Relaxed structures: Pm-3m BaSnO3(100) on Pna21 BiInO3(110)

4 cells of BaSnO3(100) on 1 of BiInO3(110), with [001] along [1-10]; the film is strained by +0.9% and −0.6% in the plane and +0.1% along its normal. The learned potential PET-MAD placed the film on the substrate, for up to three pairs of terminations. DFT then relaxed up to 6 Å on each side of the interface, with the rest of the substrate held and the rest of the film rigid, and the same atoms of each slab alone.

The interface (20 Ba, 20 Bi, 20 In, 120 O and 20 Sn atoms), relaxed in r2SCAN+rVV10:
200
Lattice="8.1991 0 0 0 8.3225 0 0 0 56" pbc="T T F"
Bi 1.261 4.362 7.532
O 3.09 5.416 7.517
O 2.349 2.658 7.704
Bi 4.95 4.159 7.834
O 7.081 3.834 8.735
O 5.376 6.034 8.736
O 5.213 1.299 9.276
In 3.099 1.834 9.444
O 1.119 5.329 9.52
In 3.251 6.17 9.489
O 2.621 8.103 9.534
In 7.194 1.912 9.588
O 3.977 3.887 9.73
In 7.242 5.916 9.651
O 7.491 7.995 10.096
O 0.988 1.921 10.27
Bi 5.25 0.14 11.254
Bi 1.196 8.311 11.255
O 3.462 1.424 11.631
O 6.447 1.985 11.621
O 6.73 5.253 11.586
O 3.694 6.002 11.575
Bi 4.791 4.104 11.845
Bi 0.742 4.079 11.975
O 0.891 6.053 12.901
O 2.623 3.877 13.092
O 0.854 1.204 13.239
O 6.38 8.034 13.368
In 2.922 1.855 13.645
In 7.024 1.855 13.648
In 2.926 6.017 13.647
In 7.023 6.017 13.644
O 7.666 3.872 13.924
O 4.994 5.366 14.053
O 3.162 8.034 14.305
O 4.948 1.941 14.366
Bi 5.099 8.309 15.447
Bi 1.009 8.309 15.457
O 2.394 5.366 15.647
O 7.304 1.204 15.737
O 2.078 1.941 15.674
O 7.619 6.102 15.71
Bi 0.489 4.148 15.927
Bi 4.598 4.148 15.937
O 4.749 6.102 17.017
O 6.535 3.872 17.079
O 4.703 1.204 17.331
O 2.031 8.034 17.46
In 2.675 1.855 17.74
In 6.772 1.855 17.737
In 2.673 6.017 17.736
In 6.776 6.017 17.739
O 3.317 3.872 18.016
O 0.645 5.366 18.145
O 7.012 8.034 18.397
O 0.599 1.941 18.458
Bi 0.75 8.309 19.538
Bi 4.859 8.309 19.549
O 6.244 5.366 19.739
O 2.954 1.204 19.829
O 5.928 1.941 19.766
O 3.27 6.102 19.802
Bi 0.249 4.148 20.029
Bi 4.339 4.148 20.019
O 0.4 6.102 21.109
O 2.186 3.872 21.171
O 0.354 1.204 21.423
O 5.881 8.034 21.552
In 2.422 1.855 21.829
In 6.525 1.855 21.832
In 2.426 6.017 21.831
In 6.523 6.017 21.828
O 7.167 3.872 22.108
O 4.495 5.366 22.237
O 4.444 1.915 22.523
O 2.642 8.048 22.503
Bi 4.576 0.038 23.643
Bi 0.551 8.301 23.62
O 1.54 1.934 23.848
O 1.774 5.471 23.804
O 6.806 1.194 23.878
O 7.115 6.069 23.872
Bi 0.022 4.138 24.036
Bi 4.089 4.115 24.274
O 4.236 6.069 25.308
O 6.034 3.894 25.424
O 4.225 1.387 25.456
O 1.55 8.065 25.68
In 6.284 1.808 25.835
In 6.284 6.047 25.823
O 2.58 3.905 25.929
In 2.114 1.908 25.964
In 2.098 5.931 25.98
O 6.407 8.037 26.622
O 8.173 1.824 26.704
O 0.002 5.94 26.668
Bi 0.215 8.067 27.539
O 2.614 1.393 27.948
O 2.656 6.527 27.926
Bi 4.189 8.158 28.212
O 4.732 1.727 29.698
O 4.733 6.218 29.738
O 6.743 8.137 29.763
Sn 2.544 1.976 29.861
Sn 2.559 5.975 29.854
Sn 6.726 1.926 29.988
O 2.648 3.974 30.039
O 6.662 3.972 30.04
Sn 6.723 6.018 29.993
O 2.813 8.13 30.042
O 0.518 1.861 30.095
O 0.52 6.091 30.057
O 2.681 1.91 31.939
O 2.66 6.037 31.94
Ba 0.593 8.132 31.946
O 6.608 1.841 31.996
Ba 0.573 3.978 31.973
Ba 4.628 3.976 31.966
O 6.636 6.108 32
Ba 4.646 8.134 31.993
O 0.557 1.9 33.993
Sn 2.606 1.897 34.018
Sn 6.7 1.891 34.039
O 2.6 3.975 34.035
O 6.707 3.975 34.02
O 0.557 6.051 34.007
Sn 2.605 6.053 34.019
O 4.649 6.052 34.05
Sn 6.702 6.059 34.042
O 2.598 8.136 34.013
O 4.649 1.899 34.06
O 6.721 8.137 34.064
O 2.601 1.895 36.085
O 6.701 1.895 36.085
Ba 0.552 3.976 36.085
Ba 4.651 3.976 36.085
O 2.601 6.057 36.085
O 6.701 6.057 36.085
Ba 0.552 8.137 36.085
Ba 4.651 8.137 36.085
O 0.552 1.895 38.149
Sn 2.601 1.895 38.149
O 4.651 1.895 38.149
Sn 6.701 1.895 38.149
O 2.601 3.976 38.149
O 6.701 3.976 38.149
O 0.552 6.057 38.149
Sn 2.601 6.057 38.149
O 4.651 6.057 38.149
Sn 6.701 6.057 38.149
O 2.601 8.137 38.149
O 6.701 8.137 38.149
O 2.601 1.895 40.212
O 6.701 1.895 40.212
Ba 0.552 3.976 40.212
Ba 4.651 3.976 40.212
O 2.601 6.057 40.212
O 6.701 6.057 40.212
Ba 0.552 8.137 40.212
Ba 4.651 8.137 40.212
O 0.552 1.895 42.276
Sn 2.601 1.895 42.276
O 4.651 1.895 42.276
Sn 6.701 1.895 42.276
O 2.601 3.976 42.276
O 6.701 3.976 42.276
O 0.552 6.057 42.276
Sn 2.601 6.057 42.276
O 4.651 6.057 42.276
Sn 6.701 6.057 42.276
O 2.601 8.137 42.276
O 6.701 8.137 42.276
O 2.601 1.896 44.337
O 6.701 1.896 44.337
Ba 0.549 3.973 44.308
Ba 4.649 3.973 44.308
O 2.601 6.057 44.337
O 6.701 6.057 44.337
Ba 0.549 8.135 44.308
Ba 4.649 8.135 44.308
O 0.551 1.893 46.38
Sn 2.601 1.893 46.407
O 4.651 1.893 46.38
Sn 6.701 1.893 46.407
O 2.602 3.974 46.387
O 6.701 3.974 46.387
O 0.551 6.054 46.38
Sn 2.601 6.054 46.407
O 4.651 6.054 46.38
Sn 6.701 6.054 46.407
O 2.602 8.135 46.387
O 6.701 8.135 46.387
Ba 0.552 3.974 48.318
Ba 4.651 3.974 48.318
Ba 0.552 8.135 48.318
Ba 4.651 8.135 48.318
O 2.598 1.893 48.444
O 6.697 1.893 48.444
O 2.598 6.054 48.444
O 6.697 6.054 48.444

The strained slab of Pm-3m BaSnO3(100) alone (20 Ba, 60 O and 20 Sn atoms), relaxed in r2SCAN+rVV10:
100
Lattice="8.1991 0 0 0 8.3225 0 0 0 32" pbc="T T F"
O 0.504 1.913 6.746
O 4.604 1.913 6.746
O 0.504 6.074 6.746
O 4.604 6.074 6.746
Sn 2.554 1.913 6.779
Sn 6.653 1.913 6.779
O 2.554 3.994 6.783
O 6.653 3.994 6.783
Sn 2.554 6.074 6.779
Sn 6.653 6.074 6.779
O 2.554 8.155 6.783
O 6.653 8.155 6.783
O 2.554 1.914 8.796
O 6.653 1.914 8.796
Ba 0.504 3.994 8.752
Ba 4.603 3.994 8.752
O 2.554 6.075 8.796
O 6.653 6.075 8.796
Ba 0.504 8.155 8.752
Ba 4.603 8.155 8.752
O 0.504 1.914 10.848
O 4.604 1.914 10.848
O 0.504 6.075 10.848
O 4.604 6.075 10.848
Sn 2.554 1.914 10.858
Sn 6.653 1.914 10.858
O 2.554 3.994 10.852
O 6.654 3.994 10.852
Sn 2.554 6.075 10.858
Sn 6.653 6.075 10.858
O 2.554 8.156 10.852
O 6.654 8.156 10.852
O 2.554 1.914 12.909
O 6.653 1.914 12.909
Ba 0.504 3.995 12.909
Ba 4.604 3.995 12.909
O 2.554 6.076 12.909
O 6.653 6.076 12.909
Ba 0.504 8.156 12.909
Ba 4.604 8.156 12.909
O 0.504 1.914 14.973
Sn 2.554 1.914 14.973
O 4.604 1.914 14.973
Sn 6.653 1.914 14.973
O 2.554 3.995 14.973
O 6.653 3.995 14.973
O 0.504 6.076 14.973
Sn 2.554 6.076 14.973
O 4.604 6.076 14.973
Sn 6.653 6.076 14.973
O 2.554 8.156 14.973
O 6.653 8.156 14.973
O 2.554 1.914 17.037
O 6.653 1.914 17.037
Ba 0.504 3.995 17.037
Ba 4.604 3.995 17.037
O 2.554 6.076 17.037
O 6.653 6.076 17.037
Ba 0.504 8.156 17.037
Ba 4.604 8.156 17.037
O 0.504 1.914 19.101
Sn 2.554 1.914 19.101
O 4.604 1.914 19.101
Sn 6.653 1.914 19.101
O 2.554 3.995 19.101
O 6.653 3.995 19.101
O 0.504 6.076 19.101
Sn 2.554 6.076 19.101
O 4.604 6.076 19.101
Sn 6.653 6.076 19.101
O 2.554 8.156 19.101
O 6.653 8.156 19.101
Ba 0.501 3.993 21.132
Ba 4.601 3.993 21.132
Ba 0.501 8.154 21.132
Ba 4.601 8.154 21.132
O 2.553 1.915 21.161
O 6.653 1.915 21.161
O 2.553 6.076 21.161
O 6.653 6.076 21.161
O 0.503 1.912 23.204
Sn 2.553 1.912 23.231
O 4.603 1.912 23.204
Sn 6.653 1.912 23.231
O 2.554 3.993 23.212
O 6.653 3.993 23.212
O 0.503 6.073 23.204
Sn 2.553 6.074 23.231
O 4.603 6.073 23.204
Sn 6.653 6.074 23.231
O 2.554 8.154 23.212
O 6.653 8.154 23.212
Ba 0.504 3.993 25.142
Ba 4.604 3.993 25.142
Ba 0.504 8.154 25.142
Ba 4.604 8.154 25.142
O 2.55 1.912 25.269
O 6.65 1.912 25.269
O 2.55 6.074 25.269
O 6.65 6.074 25.269

The interface (20 Ba, 20 Bi, 20 In, 120 O and 20 Sn atoms), relaxed in r2SCAN+rVV10:
200
Lattice="8.1991 0 0 0 8.3225 0 0 0 56" pbc="T T F"
O 7.998 5.926 7.512
O 2.916 5.25 7.582
Bi 0.975 4.319 7.809
Bi 4.972 4.267 7.824
O 6.957 3.767 8.899
O 5.208 6.026 8.893
O 5.197 1.103 9.27
In 3.117 6.223 9.44
O 2.432 8.136 9.36
In 7.249 6.088 9.466
In 3.215 1.72 9.613
In 7.141 1.853 9.637
O 3.892 3.711 9.615
O 1.152 5.233 9.827
O 1.049 1.975 10.19
O 7.469 8.073 10.186
Bi 1.214 0.002 11.291
Bi 5.324 8.304 11.331
O 6.738 5.413 11.511
O 3.674 6.054 11.525
O 6.377 1.946 11.64
O 3.415 1.198 11.683
Bi 4.835 4.208 11.755
Bi 0.738 4.132 11.854
O 0.906 6.073 12.895
O 2.688 3.87 12.959
O 0.854 1.204 13.23
O 6.38 8.034 13.359
In 2.922 1.855 13.636
In 7.024 1.855 13.639
In 2.926 6.017 13.638
In 7.023 6.017 13.635
O 7.666 3.872 13.915
O 4.994 5.366 14.044
O 3.162 8.034 14.295
O 4.948 1.941 14.357
Bi 1.009 8.309 15.448
Bi 5.099 8.309 15.437
O 2.394 5.366 15.637
O 7.304 1.204 15.728
O 2.078 1.941 15.664
O 7.619 6.102 15.701
Bi 0.489 4.148 15.918
Bi 4.598 4.148 15.928
O 4.749 6.102 17.008
O 6.535 3.872 17.07
O 4.703 1.204 17.322
O 2.031 8.034 17.451
In 2.675 1.855 17.731
In 6.772 1.855 17.728
In 2.673 6.017 17.727
In 6.776 6.017 17.729
O 3.317 3.872 18.007
O 0.645 5.366 18.136
O 0.599 1.941 18.449
O 7.012 8.034 18.387
Bi 0.75 8.309 19.529
Bi 4.859 8.309 19.54
O 6.244 5.366 19.729
O 2.954 1.204 19.82
O 5.928 1.941 19.756
O 3.27 6.102 19.793
Bi 0.249 4.148 20.02
Bi 4.339 4.148 20.009
O 0.4 6.102 21.1
O 2.186 3.872 21.162
O 0.354 1.204 21.413
O 5.881 8.034 21.543
In 2.422 1.855 21.82
In 6.525 1.855 21.823
In 2.426 6.017 21.821
In 6.523 6.017 21.819
O 7.167 3.872 22.098
O 4.495 5.366 22.228
O 2.647 8.036 22.492
O 4.443 1.909 22.566
Bi 4.609 8.318 23.616
Bi 0.567 0.02 23.695
O 1.886 5.406 23.77
O 7.151 6.112 23.824
O 6.785 1.174 23.907
O 1.649 1.903 23.882
Bi 0.043 4.176 24.116
Bi 4.122 4.15 24.185
O 6.061 3.9 25.286
O 4.286 6.091 25.302
O 4.257 1.156 25.663
In 2.142 5.921 25.842
In 6.377 5.995 25.802
O 1.623 7.96 25.813
In 6.315 1.897 25.887
In 2.217 1.968 25.959
O 2.797 3.943 26.025
O 0.142 5.375 26.213
O 0.111 1.763 26.499
O 6.441 7.888 26.633
Bi 0.27 0.021 27.696
Bi 4.471 0.071 27.807
O 2.425 1.299 27.943
O 5.707 1.794 27.938
O 6.109 7.888 29.614
O 0.082 1.508 29.675
O 4.197 5.838 29.775
Sn 2.176 1.772 29.871
Sn 6.244 1.846 29.877
O 0.082 5.952 29.931
O 2.172 7.847 29.946
O 2.102 3.812 30.033
Sn 2.147 5.828 29.988
Sn 6.239 5.86 29.97
O 6.293 3.854 30.119
O 4.203 1.604 30.152
O 6.385 1.641 31.92
O 2.014 1.705 31.928
Ba 0.118 7.971 31.907
Ba 4.185 7.96 31.936
Ba 0.113 3.803 31.97
Ba 4.187 3.786 31.956
O 2.198 5.848 32.003
O 6.199 6.001 31.977
O 4.201 1.717 33.944
Sn 2.142 1.714 34.009
Sn 6.259 1.711 34.003
O 2.158 3.787 34.032
O 6.243 3.797 33.977
O 0.099 5.866 33.997
Sn 2.155 5.875 34.035
Sn 6.246 5.891 34.026
O 2.147 7.961 34.009
O 0.101 1.73 34.064
O 4.202 5.868 34.057
O 6.251 7.968 34.054
O 2.152 1.718 36.072
O 6.252 1.718 36.072
Ba 0.103 3.798 36.072
Ba 4.202 3.798 36.072
O 2.152 5.879 36.072
O 6.252 5.879 36.072
Ba 0.103 7.96 36.072
Ba 4.202 7.96 36.072
O 0.103 1.718 38.136
Sn 2.152 1.718 38.136
O 4.202 1.718 38.136
Sn 6.252 1.718 38.136
O 2.152 3.798 38.136
O 6.252 3.798 38.136
O 0.103 5.879 38.136
Sn 2.152 5.879 38.136
O 4.202 5.879 38.136
Sn 6.252 5.879 38.136
O 2.152 7.96 38.136
O 6.252 7.96 38.136
O 2.152 1.718 40.2
O 6.252 1.718 40.2
Ba 0.103 3.798 40.2
Ba 4.202 3.798 40.2
O 2.152 5.879 40.2
O 6.252 5.879 40.2
Ba 0.103 7.96 40.2
Ba 4.202 7.96 40.2
O 0.103 1.718 42.263
Sn 2.152 1.718 42.263
O 4.202 1.718 42.263
Sn 6.252 1.718 42.263
O 2.152 3.798 42.263
O 6.252 3.798 42.263
O 0.103 5.879 42.263
Sn 2.152 5.879 42.263
O 4.202 5.879 42.263
Sn 6.252 5.879 42.263
O 2.152 7.96 42.263
O 6.252 7.96 42.263
O 2.152 1.718 44.324
O 6.252 1.718 44.324
Ba 0.1 3.796 44.295
Ba 4.2 3.796 44.295
O 2.152 5.88 44.324
O 6.252 5.88 44.324
Ba 0.1 7.957 44.295
Ba 4.2 7.957 44.295
O 0.102 1.715 46.367
Sn 2.152 1.716 46.394
O 4.201 1.715 46.367
Sn 6.252 1.716 46.394
O 2.152 3.796 46.374
O 6.252 3.796 46.374
O 0.102 5.877 46.367
Sn 2.152 5.877 46.394
O 4.201 5.877 46.367
Sn 6.252 5.877 46.394
O 2.152 7.957 46.374
O 6.252 7.957 46.374
Ba 0.103 3.796 48.305
Ba 4.202 3.796 48.305
Ba 0.103 7.957 48.305
Ba 4.202 7.957 48.305
O 2.149 1.716 48.431
O 6.248 1.716 48.431
O 2.149 5.877 48.431
O 6.248 5.877 48.431

The interface (20 Ba, 20 Bi, 20 In, 120 O and 20 Sn atoms), relaxed in r2SCAN+rVV10:
200
Lattice="8.1991 0 0 0 8.3225 0 0 0 56" pbc="T T F"
Bi 1.804 0.416 7.301
O 8.114 0.907 7.803
O 2.711 2.173 7.774
Bi 5.139 3.819 8.247
O 5.202 5.979 9.011
O 7.079 3.942 9.085
O 5.282 1.857 9.262
O 2.564 8.061 9.273
In 7.414 1.817 9.52
In 3.12 1.898 9.789
In 7.22 5.972 9.781
In 3.18 6.12 9.822
O 3.714 3.993 9.951
O 1.121 5.635 10.235
O 7.459 8 10.446
O 1.075 1.941 10.559
Bi 5.439 0.095 11.554
Bi 1.204 8.309 11.552
O 3.477 1.27 11.821
O 6.498 1.951 11.789
O 6.731 5.35 11.782
O 3.807 6.123 11.847
Bi 0.74 4.209 11.973
Bi 4.824 4.16 12.05
O 0.893 6.141 13.144
O 2.684 3.883 13.162
O 0.854 1.204 13.421
O 6.38 8.034 13.55
In 2.922 1.855 13.828
In 7.024 1.855 13.83
In 2.926 6.017 13.829
In 7.023 6.017 13.826
O 7.666 3.872 14.106
O 4.994 5.366 14.236
O 4.948 1.941 14.549
O 3.162 8.034 14.487
Bi 1.009 8.309 15.639
Bi 5.099 8.309 15.629
O 2.394 5.366 15.829
O 7.304 1.204 15.919
O 2.078 1.941 15.856
O 7.619 6.102 15.893
Bi 0.489 4.148 16.109
Bi 4.598 4.148 16.12
O 4.749 6.102 17.2
O 6.535 3.872 17.262
O 4.703 1.204 17.513
O 2.031 8.034 17.642
In 2.675 1.855 17.922
In 6.772 1.855 17.919
In 2.673 6.017 17.918
In 6.776 6.017 17.921
O 3.317 3.872 18.198
O 0.645 5.366 18.327
O 0.599 1.941 18.641
O 7.012 8.034 18.579
Bi 0.75 8.309 19.721
Bi 4.859 8.309 19.731
O 5.928 1.941 19.948
O 6.244 5.366 19.921
O 2.954 1.204 20.011
O 3.27 6.102 19.985
Bi 0.249 4.148 20.212
Bi 4.339 4.148 20.201
O 0.4 6.102 21.292
O 2.186 3.872 21.353
O 0.354 1.204 21.605
O 5.881 8.034 21.734
In 2.422 1.855 22.011
In 6.525 1.855 22.014
In 2.426 6.017 22.013
In 6.523 6.017 22.01
O 7.167 3.872 22.29
O 4.495 5.366 22.419
O 4.449 1.915 22.681
O 2.638 8.045 22.699
Bi 0.539 8.307 23.804
Bi 4.595 0.049 23.85
O 6.825 1.202 24.04
O 1.531 1.933 23.981
O 1.841 5.412 24.004
O 7.029 6.079 24.061
Bi 8.154 4.234 24.274
Bi 4.146 4.114 24.378
O 4.238 6.057 25.411
O 4.258 1.494 25.566
O 6.056 3.874 25.583
O 1.71 8.109 25.928
In 6.36 1.827 26.02
In 2.18 1.892 25.995
In 2.196 5.969 26.123
In 6.223 6.071 26.18
O 2.779 3.848 26.302
O 0.12 6.013 26.577
O 6.495 8.155 26.701
O 0.173 1.811 26.821
Bi 0.182 8.022 27.634
O 5.766 5.61 28.168
O 2.629 5.872 28.199
Bi 4.042 4.221 28.461
O 4.167 1.755 30.028
O 2.247 3.74 30.014
Sn 6.258 5.906 30.088
Sn 2.075 5.975 30.131
O 0.081 1.701 30.239
Sn 6.221 1.695 30.25
O 6.146 3.718 30.213
O 0.073 5.912 30.197
O 6.242 7.995 30.189
Sn 2.124 1.712 30.263
O 4.165 5.641 30.315
O 2.14 8.021 30.295
Ba 0.055 3.834 32.162
O 2.083 5.834 32.194
O 6.251 5.893 32.186
Ba 0.055 7.941 32.214
Ba 4.191 7.918 32.195
O 6.168 1.677 32.259
O 2.174 1.801 32.258
Ba 4.186 3.803 32.26
O 0.073 1.717 34.27
Sn 2.124 1.72 34.296
O 4.173 1.7 34.323
Sn 6.222 1.709 34.298
O 2.122 3.804 34.311
O 6.227 3.798 34.267
O 0.072 5.874 34.288
Sn 2.117 5.876 34.272
O 4.173 5.882 34.254
Sn 6.227 5.877 34.27
O 6.225 7.949 34.297
O 2.123 7.955 34.256
O 2.124 1.715 36.338
O 6.224 1.715 36.338
Ba 0.075 3.796 36.338
Ba 4.174 3.796 36.338
O 2.124 5.877 36.338
O 6.224 5.877 36.338
Ba 0.075 7.957 36.338
Ba 4.174 7.957 36.338
O 0.075 1.715 38.402
Sn 2.124 1.715 38.402
O 4.174 1.715 38.402
Sn 6.224 1.715 38.402
O 2.124 3.796 38.402
O 6.224 3.796 38.402
O 0.075 5.877 38.402
Sn 2.124 5.877 38.402
O 4.174 5.877 38.402
Sn 6.224 5.877 38.402
O 2.124 7.957 38.402
O 6.224 7.957 38.402
O 2.124 1.715 40.466
O 6.224 1.715 40.466
Ba 0.075 3.796 40.466
Ba 4.174 3.796 40.466
O 2.124 5.877 40.466
O 6.224 5.877 40.466
Ba 0.075 7.957 40.466
Ba 4.174 7.957 40.466
O 0.075 1.715 42.53
Sn 2.124 1.715 42.53
O 4.174 1.715 42.53
Sn 6.224 1.715 42.53
O 2.124 3.796 42.53
O 6.224 3.796 42.53
O 0.075 5.877 42.53
Sn 2.124 5.877 42.53
O 4.174 5.877 42.53
Sn 6.224 5.877 42.53
O 2.124 7.957 42.53
O 6.224 7.957 42.53
O 2.124 1.716 44.59
O 6.223 1.716 44.59
Ba 0.072 3.793 44.561
Ba 4.172 3.793 44.561
O 2.124 5.877 44.59
O 6.223 5.877 44.59
Ba 0.072 7.955 44.561
Ba 4.172 7.955 44.561
O 0.074 1.713 46.633
O 4.173 1.713 46.633
O 2.124 3.793 46.64
O 6.224 3.793 46.64
O 0.074 5.874 46.633
O 4.173 5.874 46.633
O 2.124 7.955 46.64
O 6.224 7.955 46.64
Sn 2.124 1.713 46.66
Sn 6.224 1.713 46.66
Sn 2.124 5.874 46.66
Sn 6.224 5.874 46.66
Ba 0.075 3.794 48.571
Ba 4.174 3.794 48.571
Ba 0.075 7.955 48.571
Ba 4.174 7.955 48.571
O 2.121 1.713 48.698
O 6.22 1.713 48.698
O 2.121 5.874 48.698
O 6.22 5.874 48.698
